Relaxed structures from a DFT study of Mg on C's site in C (Fd-3m)

They can include metastable forms and reference structures, such as a clean host or a free molecule. Learned potentials proposed many of the starting structures, and made any amorphous part.

A periodic cell (C255Mg, charge -1, net moment 1 μB), relaxed in HSE06:
256
Lattice="-7.0907 7.0907 7.0907 7.0907 -7.0907 7.0907 7.0907 7.0907 -7.0907" pbc="T T T"
C 5.314 7.087 -5.315
C 9.748 4.43 -4.431
C 7.977 6.192 -4.42
C 6.199 7.973 -4.423
C 4.419 9.75 -4.42
C 5.319 5.316 -3.545
C 8.862 5.312 -3.539
C 7.09 7.087 -3.54
C 5.313 8.863 -3.541
C 3.539 10.635 -3.539
C 9.749 2.66 -2.658
C 4.439 4.424 -2.664
C 7.978 4.429 -2.657
C 6.207 6.204 -2.657
C 4.431 7.98 -2.657
C 10.635 1.773 -1.772
C 5.322 3.544 -1.774
C 8.863 3.545 -1.773
Mg 1.778 3.551 -1.767
C 3.571 5.344 -1.769
C 7.092 5.317 -1.772
C 5.332 7.105 -1.772
C 3.544 8.865 -1.772
C 9.748 0.887 -0.887
C 4.439 2.654 -0.894
C 7.978 2.661 -0.889
C 11.519 2.658 -0.884
C 6.208 4.432 -0.886
C 9.748 4.43 -0.888
C 4.461 6.235 -0.884
C 2.659 7.982 -0.886
C 2.656 11.521 -0.888
C 0.884 13.292 -0.884
C 0.728 2.501 -0.707
C 2.856 4.629 -0.688
C 1.743 1.735 0.039
C 5.319 1.772 -0.002
C 8.862 1.778 -0.006
C 12.395 1.767 0.008
C -0.038 3.516 0.039
C 3.571 3.548 0.026
C 7.092 3.546 0
C 10.634 3.544 0
C 1.775 5.344 0.026
C 5.33 5.323 0.006
C 8.864 5.313 -0.004
C 3.55 7.104 0.006
C 1.773 8.865 0
C 0.005 10.635 -0.006
C 3.54 10.637 -0.004
C 1.771 12.407 0
C -0.007 14.169 0.008
C 0.888 0.849 0.924
C 4.428 0.887 0.884
C 7.977 0.898 0.874
C 11.515 0.883 0.89
C -0.924 2.661 0.924
C 2.65 2.654 0.895
C 6.207 2.66 0.887
C 9.748 2.66 0.886
C 0.881 4.424 0.895
C 4.462 4.433 0.917
C 7.978 4.431 0.886
C 2.66 6.235 0.917
C 6.211 6.209 0.891
C 0.887 7.98 0.887
C 4.435 7.984 0.891
C -0.875 9.75 0.874
C 2.658 9.751 0.886
C 0.887 11.521 0.886
C -0.89 13.288 0.89
C 1.768 -0.021 1.793
C 5.314 0.003 1.769
C 8.858 0.02 1.752
C -0.009 1.765 1.787
C 3.543 1.772 1.775
C 7.09 1.777 1.769
C 10.631 1.773 1.776
C -1.794 3.541 1.793
C 1.77 3.544 1.778
C 5.332 3.546 1.787
C 8.863 3.546 1.773
C -0.001 5.316 1.775
C 3.55 5.323 1.786
C 7.094 5.318 1.776
C -1.77 7.087 1.769
C 1.772 7.105 1.787
C 5.322 7.095 1.777
C 0.004 8.863 1.769
C 3.545 8.867 1.776
C -1.753 10.631 1.752
C 1.772 10.636 1.773
C 0 12.404 1.776
C 7.979 -0.849 2.622
C -2.623 9.752 2.622
C 4.424 -0.883 2.656
C 11.519 -0.889 2.66
C 2.655 0.883 2.664
C 6.2 0.894 2.655
C 9.746 0.89 2.656
C 0.882 2.655 2.665
C 4.431 2.66 2.662
C 7.976 2.661 2.659
C -0.89 4.428 2.664
C 2.659 4.432 2.664
C 6.212 4.432 2.667
C 9.748 4.431 2.66
C -2.656 6.197 2.656
C 0.887 6.204 2.662
C 4.435 6.209 2.667
C -0.879 7.973 2.655
C 2.659 7.985 2.667
C 0.888 9.749 2.659
C -0.883 11.519 2.656
C 3.544 -3.545 3.546
C 7.065 -3.517 3.52
C 5.305 -1.766 3.54
C 8.834 -1.734 3.508
C 3.54 0.003 3.546
C 7.082 0.014 3.538
C 10.633 0.002 3.545
C 1.77 1.772 3.548
C 5.313 1.777 3.545
C 8.861 1.775 3.545
C -0.001 3.544 3.548
C 3.544 3.546 3.548
C 7.093 3.546 3.549
C -1.77 5.313 3.546
C 1.773 5.317 3.548
C 5.321 5.318 3.55
C -3.539 7.078 3.54
C 0.004 7.087 3.545
C 3.545 7.094 3.55
C -1.759 8.855 3.538
C 1.773 8.867 3.549
C -3.507 10.607 3.508
C 0.002 10.634 3.545
C 7.819 -2.48 4.274
C -4.253 9.592 4.274
C 6.205 -4.426 4.438
C 4.428 -2.657 4.431
C 2.657 -0.887 4.433
C 9.741 -0.878 4.427
C 6.167 -0.849 4.434
C 0.886 0.886 4.434
C 4.419 0.898 4.433
C 7.973 0.892 4.428
C -0.888 2.659 4.434
C 2.655 2.661 4.433
C 6.203 2.661 4.432
C 9.746 2.66 4.434
C -2.66 4.43 4.433
C 0.888 4.429 4.433
C 4.431 4.431 4.433
C 7.978 4.432 4.433
C -4.43 6.201 4.431
C -0.875 6.192 4.433
C 2.658 6.204 4.433
C 6.203 6.203 4.435
C -2.623 7.94 4.434
C 0.888 7.976 4.432
C 4.43 7.976 4.435
C -0.882 9.746 4.428
C 7.065 -5.344 5.347
C 5.316 -3.545 5.319
C 3.543 -1.773 5.317
C 7.052 -1.734 5.289
C 1.772 0 5.319
C 5.296 0.02 5.314
C 8.861 0.005 5.317
C 0.003 1.776 5.319
C 3.539 1.778 5.317
C 7.089 1.775 5.317
C -1.773 3.545 5.319
C 1.772 3.545 5.319
C 5.317 3.546 5.318
C 8.862 3.546 5.318
C -3.546 5.316 5.317
C 0.005 5.312 5.317
C 3.54 5.313 5.319
C 7.09 5.317 5.319
C -5.318 7.089 5.319
C -1.753 7.07 5.314
C 1.772 7.09 5.318
C 5.301 7.075 5.323
C -3.507 8.826 5.289
C 0.002 8.863 5.317
C 6.199 -2.661 6.203
C 0.887 -0.887 6.204
C 4.427 -0.884 6.202
C 7.971 -0.878 6.197
C -0.879 0.894 6.205
C 2.657 0.887 6.204
C 6.2 0.89 6.201
C -2.66 2.66 6.204
C 0.887 2.66 6.205
C 4.43 2.66 6.203
C 7.978 2.66 6.202
C -0.886 4.43 6.204
C 2.656 4.43 6.204
C 6.204 4.431 6.203
C -2.657 6.2 6.202
C 0.887 6.203 6.203
C 4.422 6.195 6.204
C 6.175 7.948 6.203
C -4.434 7.973 6.203
C -0.883 7.973 6.201
C 5.316 -1.775 7.089
C 0.003 0.003 7.091
C 3.544 -0.003 7.087
C 7.09 0.002 7.089
C -1.77 1.777 7.091
C 1.773 1.773 7.09
C 5.32 1.773 7.086
C 0 3.546 7.09
C 3.545 3.544 7.089
C -1.776 5.317 7.087
C 1.771 5.318 7.089
C 5.314 5.314 7.09
C -3.548 7.089 7.089
C 0 7.094 7.086
C 3.541 7.088 7.09
C 4.427 -2.661 7.98
C 2.657 -0.896 7.968
C 6.205 -0.889 7.974
C 0.888 0.886 7.976
C 4.434 0.883 7.97
C -0.888 2.661 7.976
C 2.66 2.658 7.974
C -2.669 4.431 7.968
C 0.884 4.433 7.974
C 4.433 4.429 7.973
C -4.435 6.2 7.98
C -0.89 6.207 7.97
C 2.656 6.207 7.973
C 1.776 -0.016 8.848
C -1.789 3.55 8.848
C 3.544 -1.777 8.861
C 0.004 1.777 8.866
C 3.552 1.767 8.851
C 1.773 3.546 8.862
C -3.55 5.317 8.861
C -0.007 5.325 8.851
C 3.542 5.316 8.862
C 0.888 -0.888 9.749
C 2.657 0.857 9.721
C -2.661 2.661 9.749
C -0.916 4.43 9.721
C 2.657 4.43 9.746
C -0.882 0.891 9.754
C 0.892 2.665 9.751
C 1.773 -1.774 10.637
C 0.004 0.002 10.641
C 1.801 1.747 10.611
C -1.771 1.777 10.641
C 0.892 0.887 11.528

A periodic cell (C255Mg, charge -2), relaxed in HSE06:
256
Lattice="-7.0907 7.0907 7.0907 7.0907 -7.0907 7.0907 7.0907 7.0907 -7.0907" pbc="T T T"
C 7.093 5.32 -5.321
C 5.324 7.087 -5.315
C 4.435 6.2 -4.428
C 5.321 5.315 -3.542
C 3.548 7.087 -3.539
C 3.547 10.633 -3.543
C 4.432 4.428 -2.656
C 8.005 4.463 -2.691
C 2.658 6.2 -2.655
C 6.207 6.203 -2.656
C 4.435 7.977 -2.655
C 2.658 9.748 -2.658
C 9.031 3.713 -1.941
C 10.637 1.775 -1.77
C 1.771 3.543 -1.77
C 5.316 3.542 -1.77
C 3.542 5.32 -1.77
C 7.093 5.32 -1.77
C 1.771 7.091 -1.772
C 5.316 7.093 -1.77
C 3.544 8.864 -1.772
C 2.657 0.886 -0.888
C 0.886 2.659 -0.886
C 4.43 2.659 -0.886
Mg 7.977 2.659 -0.886
C 2.657 4.431 -0.885
C 6.172 4.463 -0.858
C 0.886 6.204 -0.886
C 4.412 6.224 -0.882
C 2.653 7.982 -0.885
C 0.886 9.749 -0.886
C 2.653 11.517 -0.888
C 0.001 0 -0.001
C 1.771 1.775 -0.002
C 5.316 1.775 -0.003
C 3.542 3.547 0.002
C 10.637 3.542 -0.003
C 1.771 5.317 -0.001
C 8.86 5.32 -0.003
C 5.284 5.351 -0.005
C 0 7.091 -0.001
C 3.534 7.101 -0.001
C 1.77 8.865 -0.001
C 0.002 10.634 -0.001
C 3.544 10.635 -0.001
C 1.771 12.408 -0.001
C 9.031 1.604 0.168
C 6.922 3.713 0.168
C 2.658 -0.883 0.882
C 0.887 0.892 0.881
C 4.432 0.889 0.883
C 8.005 0.855 0.918
C 11.534 0.88 0.893
C 9.781 2.63 0.918
C -0.886 2.658 0.886
C 2.657 2.66 0.886
C 6.172 2.687 0.918
C 0.884 4.426 0.881
C 4.419 4.438 0.893
C 7.948 4.463 0.918
C 2.654 6.208 0.886
C 6.197 6.217 0.893
C 0.885 7.977 0.885
C 4.427 7.981 0.886
C 2.658 9.751 0.885
C 0.887 11.522 0.885
C -0.882 13.291 0.886
C 1.771 0.011 1.762
C 5.321 0.003 1.769
C 8.858 -0.034 1.806
C 0.001 1.773 1.772
C 3.542 1.775 1.774
C 7.093 1.775 1.774
C 10.669 1.777 1.806
C -1.77 3.543 1.774
C 1.771 3.544 1.772
C 5.284 3.541 1.806
C 8.86 3.542 1.774
C 0.001 5.307 1.762
C 3.538 5.321 1.776
C 7.095 5.351 1.806
C 1.77 7.089 1.77
C 5.314 7.097 1.776
C -0.002 8.861 1.769
C 3.547 8.866 1.77
C 1.774 10.637 1.769
C 0.89 -0.867 2.64
C 0.881 6.185 2.64
C -0.893 7.97 2.646
C 9.749 -2.664 2.663
C 4.435 -0.883 2.655
C 7.981 -0.906 2.678
C -0.882 0.886 2.663
C 2.658 0.891 2.655
C 6.207 0.889 2.658
C 9.756 0.88 2.671
C -2.64 2.654 2.678
C 0.886 2.659 2.659
C 4.412 2.663 2.678
C 7.976 2.659 2.66
C -0.887 4.427 2.655
C 2.654 4.431 2.663
C 6.197 4.438 2.671
C 9.746 4.428 2.658
C 4.427 6.208 2.663
C 2.655 7.98 2.66
C 0.886 9.749 2.658
C -0.884 11.519 2.66
C 7.091 -3.546 3.546
C 5.324 -1.77 3.542
C 1.768 -1.739 3.512
C 0.002 0.003 3.543
C 3.548 0.007 3.542
C 7.093 -0.002 3.548
C 1.771 1.774 3.546
C 5.316 1.775 3.548
C 8.864 1.771 3.548
C 0 3.544 3.546
C 7.089 3.547 3.548
C -1.777 5.311 3.542
C 1.77 5.315 3.543
C 8.86 5.32 3.548
C 0.004 7.057 3.512
C 3.542 7.094 3.548
C -1.807 8.868 3.512
C 1.769 8.866 3.544
C 0.002 10.633 3.544
C 8.862 -1.784 3.556
C -1.762 1.774 3.556
C 3.534 3.544 3.556
C 5.314 5.321 3.552
C 6.205 -4.431 4.432
C 9.748 -4.433 4.432
C 4.444 -2.653 4.425
C 7.978 -2.665 4.437
C 2.665 -0.874 4.425
C 6.208 -0.883 4.432
C 0.887 0.887 4.432
C 4.435 0.891 4.432
C 7.978 0.886 4.433
C -0.881 2.657 4.437
C 2.653 2.66 4.437
C 6.204 2.66 4.433
C -2.663 4.427 4.432
C 0.885 4.43 4.432
C 4.427 4.431 4.436
C 7.975 4.431 4.433
C -0.893 6.192 4.425
C 2.655 6.205 4.435
C 6.204 6.208 4.436
C 0.857 7.945 4.4
C -2.672 7.97 4.425
C 4.43 7.98 4.435
C -0.919 9.721 4.4
C 2.69 9.778 4.4
C -0.169 8.695 5.15
C 7.091 -5.316 5.32
C 5.321 -3.544 5.316
C 7.091 -1.773 5.319
C 3.578 -1.739 5.323
C 1.774 0.003 5.316
C 5.329 0.011 5.319
C 0.002 1.773 5.32
C 3.544 1.774 5.319
C 7.092 1.775 5.319
C -1.773 3.544 5.319
C 1.77 3.544 5.32
C 5.318 3.544 5.319
C 8.861 3.543 5.319
C -3.557 5.307 5.319
C -0.002 5.315 5.316
C 3.547 5.315 5.32
C 7.091 5.317 5.319
C -5.32 7.091 5.319
C -1.807 7.057 5.323
C 1.769 7.089 5.321
C 5.32 7.089 5.32
C -3.549 8.862 5.316
C 6.205 -6.204 6.205
C 4.432 -4.432 6.204
C 6.205 -2.66 6.203
C 2.69 -2.628 6.176
C 0.886 -0.886 6.204
C 4.451 -0.867 6.2
C -0.887 0.887 6.205
C 2.658 0.887 6.203
C 6.209 0.892 6.203
C -2.66 2.659 6.204
C 0.886 2.659 6.204
C 4.431 2.659 6.204
C -0.887 4.43 6.203
C 2.658 4.43 6.205
C 6.209 4.426 6.206
C -6.205 6.204 6.204
C -2.679 6.185 6.2
C 0.886 6.203 6.204
C 4.451 6.185 6.209
C -0.918 7.945 6.176
C 2.69 7.945 6.233
C 5.321 -5.32 7.092
C 7.091 -3.548 7.088
C 5.32 -1.771 7.088
C -0.002 0.003 7.092
C 3.547 0.003 7.088
C -1.773 1.774 7.09
C 1.77 1.773 7.088
C 5.318 1.773 7.09
C 0.002 3.544 7.088
C 3.544 3.544 7.09
C -1.775 5.315 7.088
C 1.774 5.315 7.092
C 5.329 5.307 7.09
C -3.549 7.089 7.088
C 0.002 7.089 7.088
C 3.578 7.057 7.086
C 4.43 -2.663 7.974
C 2.655 -0.887 7.974
C 6.204 -0.89 7.972
C 0.885 0.887 7.977
C 4.427 0.886 7.973
C -0.881 2.66 7.971
C 2.653 2.657 7.971
C 6.204 2.658 7.976
C -2.656 4.431 7.972
C 0.887 4.43 7.977
C 4.435 4.427 7.977
C -0.884 6.205 7.974
C 2.665 6.192 7.983
C 3.542 -1.776 8.86
C 1.77 0.003 8.865
C 5.314 -0.004 8.856
C 0 1.774 8.863
C 3.534 1.773 8.852
C -1.762 3.544 8.852
C 1.771 3.544 8.863
C 5.316 3.543 8.86
C -3.543 5.321 8.856
C 0.002 5.315 8.865
C 3.548 5.311 8.867
C 4.427 -0.89 9.746
C 2.654 0.886 9.746
C -2.64 2.663 9.73
C 0.886 2.659 9.75
C 4.412 2.654 9.73
C -4.426 4.438 9.737
C -0.882 4.431 9.746
C 0.881 -0.867 9.769
C -0.887 0.891 9.753
C 0.001 0.011 10.647
C 3.538 -0.004 10.633
C -1.77 1.775 10.634
C 1.771 1.773 10.637
C -3.512 3.541 10.602
C 3.542 3.543 10.634
C 2.654 -0.89 11.522
C 0.884 0.892 11.528

A periodic cell (C255Mg, net moment 2 μB), relaxed in DD-r2SCAN (17.3% exact exchange):
256
Lattice="-7.0916 7.0916 7.0916 7.0916 -7.0916 7.0916 7.0916 7.0916 -7.0916" pbc="T T T"
C 7.078 5.326 -5.313
C 6.2 4.434 -4.431
C 9.757 4.407 -4.399
C 7.934 6.234 -4.389
C 6.189 7.985 -4.423
C 7.091 3.549 -3.546
C 10.642 3.514 -3.51
C 5.312 5.322 -3.541
C 7.051 7.091 -3.506
C 5.309 8.869 -3.541
C 6.207 2.662 -2.662
C 4.43 4.436 -2.661
C 7.976 4.434 -2.655
C 2.658 6.205 -2.658
C 4.426 7.979 -2.655
C 9.751 2.645 -2.643
C 6.183 6.21 -2.638
C 7.099 1.777 -1.777
C 10.637 1.765 -1.764
C 1.775 3.547 -1.773
C 8.865 3.545 -1.768
C 5.32 3.552 -1.775
C 3.543 5.32 -1.771
C 7.086 5.322 -1.767
C 1.772 7.09 -1.772
C 5.305 7.092 -1.76
C 3.542 8.862 -1.773
C 9.751 0.883 -0.883
C 13.294 0.885 -0.884
C 0.889 2.657 -0.882
C 4.437 2.67 -0.892
C 7.981 2.662 -0.886
C 11.523 2.657 -0.881
C 2.659 4.433 -0.885
C 6.206 4.436 -0.885
C 0.889 6.204 -0.882
C 4.425 6.206 -0.88
C 2.657 7.976 -0.886
C 6.2 7.979 -0.881
C 2.651 11.498 -0.919
C 1.567 12.211 -0.204
C 7.097 0.003 -0.003
C 10.635 -0.001 0.002
C 14.174 0.001 0.008
C 1.777 1.771 0.005
C 5.348 1.801 0
C 8.865 1.773 0.001
C 12.406 1.775 0.004
C -0.001 3.547 0.004
C 3.546 3.548 -0.001
C 7.099 3.555 0.001
C 1.773 5.318 0.002
C 5.316 5.32 0.002
C -0.001 7.09 0.001
C 3.542 7.09 0.003
C 7.09 7.092 0.003
C 1.769 8.86 -0.002
C 5.318 8.862 0.003
C 3.542 10.63 0.003
C 6.211 -0.885 0.885
C 9.75 -0.886 0.887
C 13.288 -0.885 0.888
C 0.857 0.911 0.913
C 4.46 0.911 0.86
C 7.979 0.887 0.886
C 11.52 0.887 0.888
C 2.658 2.659 0.887
C 6.219 2.674 0.882
C 9.75 2.66 0.887
C 0.886 4.433 0.888
C 4.43 4.433 0.886
C 7.981 4.437 0.886
C -0.887 6.205 0.887
C 2.658 6.205 0.887
C 6.203 6.205 0.887
C 0.885 7.976 0.886
C 4.431 7.976 0.888
C 2.658 9.746 0.887
C 0.852 11.498 0.879
C 7.097 -1.774 1.774
C 10.634 -1.77 1.772
C 5.326 0.001 1.766
C 8.865 -0.001 1.772
C 12.403 0.003 1.777
C -0.032 1.801 1.774
C 3.54 1.771 1.768
C 7.093 1.775 1.77
C 10.635 1.773 1.773
C 1.77 3.548 1.775
C 5.318 3.547 1.77
C 8.864 3.546 1.771
C 0 5.32 1.772
C 3.543 5.318 1.772
C 7.09 5.319 1.772
C 1.774 7.09 1.771
C 5.317 7.09 1.773
C -0.002 8.862 1.77
C 3.547 8.86 1.776
C 1.774 10.63 1.771
C 1.61 0.136 1.935
C 3.749 -1.972 1.978
C 6.22 -2.665 2.667
C 9.751 -2.655 2.656
C 4.461 -0.891 2.689
C 7.98 -0.887 2.66
C 11.519 -0.885 2.661
C 2.632 0.911 2.689
C 6.205 0.885 2.658
C 9.749 0.883 2.656
C 0.879 2.67 2.666
C 4.427 2.657 2.656
C 7.977 2.657 2.655
C 11.519 2.662 2.659
C -0.889 4.436 2.658
C 2.657 4.433 2.659
C 6.2 4.432 2.655
C 9.749 4.433 2.657
C 0.891 6.206 2.654
C 4.427 6.204 2.656
C 7.976 6.205 2.657
C -0.884 7.979 2.655
C 2.659 7.976 2.66
C 6.207 7.974 2.659
C 4.438 9.738 2.667
C 0.885 9.751 2.66
C 10.636 -3.537 3.538
C 8.865 -1.772 3.547
C 7.094 -0.002 3.547
C 10.634 0 3.547
C 5.314 1.77 3.543
C 8.863 1.765 3.537
C 3.541 3.547 3.546
C 7.085 3.541 3.537
C 10.635 3.545 3.541
C -0.004 3.552 3.549
C -1.77 5.322 3.54
C 1.773 5.32 3.545
C 5.309 5.318 3.537
C 8.862 5.318 3.54
C 0.011 7.092 3.534
C 3.544 7.09 3.546
C 7.09 7.09 3.543
C -1.77 8.869 3.538
C 1.775 8.862 3.547
C 7.1 -3.55 3.551
C 1.766 -1.765 3.559
C 5.351 -1.777 3.58
C 3.537 0.001 3.554
C 1.771 1.801 3.577
C 5.323 8.857 3.551
C 6.208 -4.436 4.437
C 9.754 -4.417 4.417
C 4.439 -2.665 4.449
C 7.982 -2.66 4.437
C 2.657 -0.885 4.44
C 6.22 -0.887 4.448
C 0.877 0.893 4.447
C 4.429 0.885 4.434
C 7.977 0.883 4.43
C 9.749 2.645 4.417
C -0.89 2.662 4.435
C 2.654 2.674 4.448
C 6.2 2.656 4.428
C -2.66 4.434 4.428
C 0.887 4.436 4.434
C 4.426 4.432 4.429
C 7.969 4.427 4.416
C -0.866 6.21 4.411
C 2.658 6.205 4.432
C 6.188 6.205 4.417
C -2.652 7.985 4.418
C 0.89 7.979 4.429
C 4.431 7.974 4.436
C 7.094 -5.322 5.323
C 5.323 -3.55 5.328
C 3.546 -1.774 5.326
C 7.099 -1.774 5.328
C 1.768 0.003 5.326
C 5.318 -0.002 5.323
C -0.005 1.777 5.327
C 3.541 1.775 5.322
C 7.085 1.765 5.314
C -1.775 3.549 5.32
C 5.308 3.541 5.314
C 8.858 3.514 5.284
C 1.772 3.555 5.328
C -3.542 5.326 5.306
C 0.005 5.322 5.315
C 3.543 5.319 5.319
C 7.057 5.315 5.285
C -1.735 7.091 5.28
C 1.774 7.092 5.318
C 5.314 7.09 5.319
C -3.546 8.892 5.289
C 2.659 -2.659 6.209
C 6.208 -2.66 6.211
C 0.884 -0.885 6.209
C 4.432 -0.887 6.208
C 2.657 0.887 6.208
C 6.201 0.883 6.206
C 7.97 2.646 6.198
C -2.661 2.659 6.206
C 0.886 2.662 6.21
C 4.426 2.657 6.206
C -0.883 4.434 6.205
C 2.657 4.437 6.209
C 6.188 4.427 6.198
C -2.618 6.234 6.163
C 0.889 6.207 6.204
C 4.428 6.205 6.205
C 7.947 6.2 6.176
C -4.407 8.003 6.177
C -0.873 7.985 6.197
C -3.386 7.228 6.931
C 3.544 -3.545 7.094
C 1.773 -1.77 7.094
C 5.318 -1.772 7.094
C 3.543 -0.001 7.093
C 1.772 1.773 7.094
C 5.309 1.765 7.091
C 0.004 3.545 7.093
C 3.543 3.546 7.092
C 7.055 3.514 7.087
C -1.761 5.326 7.087
C 1.773 5.321 7.093
C 5.311 5.318 7.091
C 6.189 -4.417 7.983
C 4.427 -2.655 7.98
C 2.658 -0.886 7.979
C 0.889 0.883 7.979
C 4.428 0.883 7.978
C -0.872 2.645 7.979
C 6.188 2.645 7.978
C 2.658 2.66 7.978
C -2.628 4.407 7.986
C 0.888 4.433 7.979
C 4.428 4.433 7.978
Mg -4.433 6.149 7.978
C 5.309 -3.537 8.864
C 3.543 -1.771 8.863
C 1.773 -0.001 8.864
C 5.318 0 8.863
C 0.008 1.765 8.866
C 3.544 1.773 8.863
C -1.739 3.514 8.87
C 1.774 3.546 8.865
C 5.313 3.545 8.864
C 4.432 -0.885 9.748
C 2.659 0.887 9.749
C 4.431 2.662 9.747
C 0.89 2.657 9.751
C 3.548 0.003 10.631
C 1.775 1.775 10.635
C 2.66 -0.885 11.517
C 0.887 0.885 11.523
C 1.779 0.001 12.403
